Relaxed structures from a DFT study of the reaction C5HF6O2* + H* → Hhfac at a full inhibitor layer of hexafluoroacetylacetone (enol) (bound by Hhfac + OH* → C5HO2F6* + H2O; 2.5 per nm²) on amorphous HfO2 with 6.7 OH per nm²

They can include metastable forms and reference structures, such as a clean host or a free molecule. Learned potentials proposed many of the starting structures, and made any amorphous part.

A slab (C15F18H14Hf28O66), relaxed in r2SCAN+rVV10 with the first 49 atoms held:
141
Lattice="11.0452 0 0 -0.3012 10.8186 0 0 0 30" pbc="T T F"
H 3.936 6.808 6
O 4.147 7.473 6.655
H 0.503 1.544 7.021
H 2.618 3.776 7.005
O 1.034 0.885 7.479
O 1.971 3.436 7.627
H 6.892 8.544 7.691
O 1.544 9.102 7.87
O 9.528 8.735 8.066
Hf 3.057 7.979 8.209
H 4.377 10.627 8.22
O 2.018 6.307 8.3
O 4.565 9.685 8.312
O 6.901 8.257 8.61
Hf -0.088 9.996 8.559
O 10.165 4.413 8.75
Hf 2.333 1.742 8.914
O 4.261 1.958 8.916
Hf 1.026 4.792 8.981
H 6.879 6.044 8.958
O 9.872 0.572 9.287
O 6.962 5.309 9.578
O 7.571 2.533 9.751
Hf 8.725 8.243 9.782
O 1.72 0.124 9.932
Hf 5.617 9.168 10.042
O 1.548 3.061 10.13
Hf 8.717 4.309 10.109
O 3.958 7.954 10.117
Hf 5.618 2.347 10.356
O 9.403 6.454 10.389
O 10.53 9.066 10.431
O 5.564 0.263 10.567
Hf 8.797 1.012 10.78
O 7.66 9.826 10.836
O 0.983 5.385 10.872
O 5.046 4.194 10.951
O 6.887 7.56 10.973
O 9.74 2.813 11.216
Hf 6.206 5.764 11.69
O 1.466 8.172 11.661
Hf 0.733 10.249 11.7
Hf -0.152 6.857 11.828
Hf 0.517 3.438 11.92
O 7.726 4.499 11.956
O 4.279 2.079 12.061
O 6.846 1.814 12.203
Hf 3.387 7.977 12.179
O 5.192 9.052 12.168
O 9.957 0.184 12.259
O 0.996 1.499 12.349
O 4.188 6.144 12.383
O 10.282 5.042 12.595
O 2.791 10.172 12.576
Hf 5.155 0.312 12.653
Hf 7.389 8.709 12.729
Hf 4.047 3.924 12.838
O 9.413 8.121 12.778
O 2.063 4.118 13.207
O 6.844 6.861 13.428
O 6.685 10.469 13.507
Hf 7.404 3.19 13.608
O 5.779 4.366 13.64
O 0.425 9.91 13.714
O 0.394 6.87 13.905
Hf 10.741 1.072 13.983
O -0.044 3.154 14.195
O 8.82 1.79 14.303
O 3.046 8.059 14.273
O 4.428 0.194 14.55
Hf 10.26 5.146 14.574
O 3.772 2.762 14.682
Hf 10.138 8.634 14.728
Hf 2.246 10.122 14.735
O 8.279 4.771 14.798
O 7.909 8.727 14.825
O 1.523 1.183 15.044
O 6.482 1.951 15.093
Hf 1.881 3.303 15.114
H 4.871 7.336 15.121
Hf 7.838 0.209 15.164
Hf 7.504 6.71 15.325
Hf 1.856 6.855 15.414
O 9.555 10.533 15.359
O 3.24 5.219 15.556
O 9.532 6.853 15.604
O 0.793 5.032 15.826
O 5.448 6.965 15.814
O 0.94 8.643 15.841
Hf 4.747 1.559 16.049
O 6.425 0.057 16.659
H 6.17 3.654 16.707
O 3.103 10.585 16.656
O 5.212 3.628 16.831
Hf 4.496 5.552 16.987
O 2.643 2.531 17.079
F 0.005 2.686 17.168
O 7.051 5.485 17.155
O 2.975 7.153 17.174
H 5.975 10.115 17.231
O 7.741 8.071 17.303
H 2.506 10.596 17.412
H 3.111 8.057 17.475
F 0.281 0.612 17.748
F 7.882 3.028 17.99
C 0.567 1.873 18.09
C 2.091 2.045 18.12
C 7.807 5.384 18.194
O 4.932 1.524 18.338
C 8.4 7.707 18.285
F 10.392 8.89 18.521
O 3.265 4.882 18.661
C 8.566 6.38 18.744
O 5.244 6.75 18.726
C 7.758 4.022 18.887
F 8.563 9.997 18.911
C 9.155 8.812 19.047
C 2.74 1.582 19.24
F 0.652 4.773 19.162
C 4.151 1.525 19.295
F -0.017 2.115 19.264
F 6.571 3.877 19.503
F 4.98 9.459 19.528
C 2.821 5.55 19.632
H 9.18 6.179 19.608
C 4.609 7.161 19.728
F 8.717 3.874 19.801
H 2.163 1.337 20.12
C 1.472 5.062 20.179
C 3.413 6.657 20.23
C 5.209 8.419 20.366
F 9.289 8.549 20.354
F 6.531 8.307 20.519
F 6.06 1.172 20.684
C 4.775 1.502 20.704
F 1.629 3.957 20.923
F 0.868 5.985 20.942
H 2.943 7.127 21.078
F 4.66 2.727 21.253
F 4.125 0.642 21.507
F 4.673 8.718 21.549

A slab (C10F12H12Hf28O64), relaxed in r2SCAN+rVV10 with the first 49 atoms held:
126
Lattice="11.0452 0 0 -0.3012 10.8186 0 0 0 30" pbc="T T F"
H 3.936 6.808 6
O 4.147 7.473 6.655
H 0.503 1.544 7.021
H 2.618 3.776 7.005
O 1.034 0.885 7.479
O 1.971 3.436 7.627
H 6.892 8.544 7.691
O 1.544 9.102 7.87
O 9.528 8.735 8.066
Hf 3.057 7.979 8.209
H 4.377 10.627 8.22
O 2.018 6.307 8.3
O 4.565 9.685 8.312
O 6.901 8.257 8.61
Hf -0.088 9.996 8.559
O 10.165 4.413 8.75
Hf 2.333 1.742 8.914
O 4.261 1.958 8.916
Hf 1.026 4.792 8.981
H 6.879 6.044 8.958
O 9.872 0.572 9.287
O 6.962 5.309 9.578
O 7.571 2.533 9.751
Hf 8.725 8.243 9.782
O 1.72 0.124 9.932
Hf 5.617 9.168 10.042
O 1.548 3.061 10.13
Hf 8.717 4.309 10.109
O 3.958 7.954 10.117
Hf 5.618 2.347 10.356
O 9.403 6.454 10.389
O 10.53 9.066 10.431
O 5.564 0.263 10.567
Hf 8.797 1.012 10.78
O 7.66 9.826 10.836
O 0.983 5.385 10.872
O 5.046 4.194 10.951
O 6.887 7.56 10.973
O 9.74 2.813 11.216
Hf 6.206 5.764 11.69
O 1.466 8.172 11.661
Hf 0.733 10.249 11.7
Hf -0.152 6.857 11.828
Hf 0.517 3.438 11.92
O 7.726 4.499 11.956
O 4.279 2.079 12.061
O 6.846 1.814 12.203
Hf 3.387 7.977 12.179
O 5.192 9.052 12.168
O 9.972 0.185 12.259
O 1.004 1.501 12.369
O 4.2 6.142 12.383
O 10.278 5.049 12.597
O 2.772 10.18 12.577
Hf 5.175 0.316 12.66
Hf 7.394 8.691 12.737
O 9.418 8.123 12.799
Hf 4.055 3.934 12.855
O 2.051 4.074 13.164
O 6.842 6.845 13.438
O 6.734 10.459 13.471
Hf 7.441 3.178 13.589
O 5.791 4.323 13.674
O 0.442 9.915 13.739
O 0.385 6.882 13.913
Hf 10.762 1.068 13.998
O -0.058 3.167 14.195
O 8.85 1.774 14.32
O 3.056 8.068 14.271
O 4.482 0.022 14.545
Hf 10.243 5.165 14.576
O 3.737 2.665 14.66
Hf 10.139 8.615 14.749
O 8.272 4.764 14.817
Hf 2.263 10.13 14.76
O 6.498 1.861 14.923
O 7.89 8.709 14.858
Hf 7.863 0.181 15.147
O 1.505 1.22 15.117
Hf 1.866 3.333 15.065
H 4.834 7.073 15.082
O 3.264 5.151 15.197
Hf 7.458 6.655 15.348
Hf 1.887 6.835 15.383
O 9.571 10.513 15.373
O 9.509 6.849 15.635
O 0.786 5.05 15.791
O 5.396 6.708 15.788
O 0.997 8.626 15.863
Hf 4.851 1.547 15.953
O 3.387 0.068 16.708
O 6.505 0.158 16.744
Hf 4.449 5.086 16.779
O 4.967 3.223 17.004
O 6.853 5.288 17.159
O 2.912 6.684 17.208
F 0.243 2.584 17.325
O 7.493 7.883 17.321
H 6.056 10.191 17.281
H 2.72 0.227 17.383
O 2.509 3.828 17.35
H 2.959 7.35 17.896
F 7.947 2.888 17.972
C 7.501 5.184 18.256
C 0.45 3.336 18.421
C 1.879 3.897 18.435
F 10.616 4.346 18.403
C 7.98 7.537 18.414
F 9.332 9.453 18.644
C 7.556 3.78 18.891
O 4.417 5.334 18.922
C 8.133 6.228 18.902
C 8.415 8.723 19.292
F 6.379 3.398 19.384
F 0.195 2.578 19.491
F 7.358 9.514 19.541
C 2.318 4.452 19.638
C 3.543 5.096 19.793
H 8.646 6.056 19.834
F 8.437 3.737 19.906
H 1.669 4.372 20.497
F 8.937 8.348 20.466
F 3.948 7 21.107
C 3.912 5.657 21.174
F 5.123 5.232 21.544
F 3.04 5.317 22.129
